Relaxed point defects in Sc5Ge4 (P41212)

Each is one defect in a periodic cell, named by the atoms that it adds and removes. Nearby atoms may have rearranged, and its site needn't be the most stable one. Unless it was free, the lattice is the bulk crystal's, which may come from another functional.

One interstitial He atom (Ge32HeSc40), relaxed in r2SCAN with the lattice free:
73
Lattice="-7.36 -7.3378 0.0062 -0.0087 -7.318 -13.1492 14.7118 -14.6453 -26.2836" pbc="T T T"
Sc 7.426 -26.719 -36.58
Sc 9.816 -24.369 -36.182
Sc 12.158 -21.99 -35.765
Sc 6.138 -23.214 -32.852
Sc 11.118 -20.846 -32.467
Ge 13.258 -18.525 -31.986
Ge 8.836 -22.974 -31.784
Sc 3.684 -24.442 -31.19
Sc 7.38 -20.793 -31.223
Ge 9.597 -19.296 -30.697
Ge 5.147 -22.207 -30.464
Ge 7.571 -19.752 -28.666
Ge 12.038 -16.825 -28.52
Sc 9.832 -18.293 -28.018
Sc 6.154 -21.941 -27.869
Ge 8.349 -16.071 -27.407
Ge 3.89 -20.473 -27.233
Sc 6.241 -18.333 -26.72
Sc 8.602 -20.723 -26.298
Sc 10.947 -15.683 -25.926
Ge 8.82 -18.049 -25.417
Ge 5.924 -20.948 -25.198
Sc 7.358 -15.797 -24.712
Sc 3.692 -19.485 -24.633
Ge 5.142 -17.285 -24.113
Ge 9.559 -14.369 -23.922
Sc 0.191 -19.437 -23.458
Sc 2.463 -17.06 -23.026
Sc 4.811 -14.749 -22.582
Ge 7.155 -16.815 -22.105
Ge 10.073 -12.413 -21.948
Sc 4.914 -18.3 -21.434
Sc 8.574 -14.62 -21.307
Ge 6.387 -13.191 -20.684
Ge 3.471 -16.117 -20.624
Sc 1.14 -18.271 -20.137
Sc 3.751 -13.537 -19.32
Ge 5.91 -11.223 -18.85
Ge 1.468 -15.642 -18.645
Sc 0.008 -13.438 -18.151
Sc -3.661 -17.115 -18.058
Ge 2.234 -11.967 -17.563
Ge -2.191 -14.87 -17.366
Sc 7.319 -9.871 -16.871
Sc 4.927 -12.205 -16.445
Sc 2.561 -14.582 -16.042
Ge 0.224 -12.423 -15.556
Ge 4.687 -9.514 -15.375
Sc 2.48 -10.963 -14.888
Sc -1.193 -14.629 -14.769
Ge 1.003 -8.742 -14.25
Ge -3.459 -13.164 -14.091
Sc -1.109 -11.003 -13.57
Sc 1.254 -13.396 -13.184
Sc 3.64 -8.406 -12.756
Ge 1.504 -10.715 -12.285
Ge -1.443 -13.631 -12.116
Sc 0.013 -8.493 -11.554
Sc -3.696 -12.131 -11.53
Ge -2.285 -9.852 -11.046
Ge 2.239 -7.058 -10.765
He -1.906 -12.219 -9.821
Ge -0.188 -9.546 -8.975
Ge 2.694 -5.094 -8.816
Sc -2.455 -10.953 -8.289
Sc 1.227 -7.33 -8.176
Ge -0.969 -5.863 -7.691
Ge -3.885 -8.774 -7.506
Sc -6.229 -10.927 -7.012
Sc -1.212 -8.556 -6.599
Sc -0.041 -2.536 -3.723
Sc -2.427 -4.884 -3.316
Sc -4.767 -7.276 -2.893
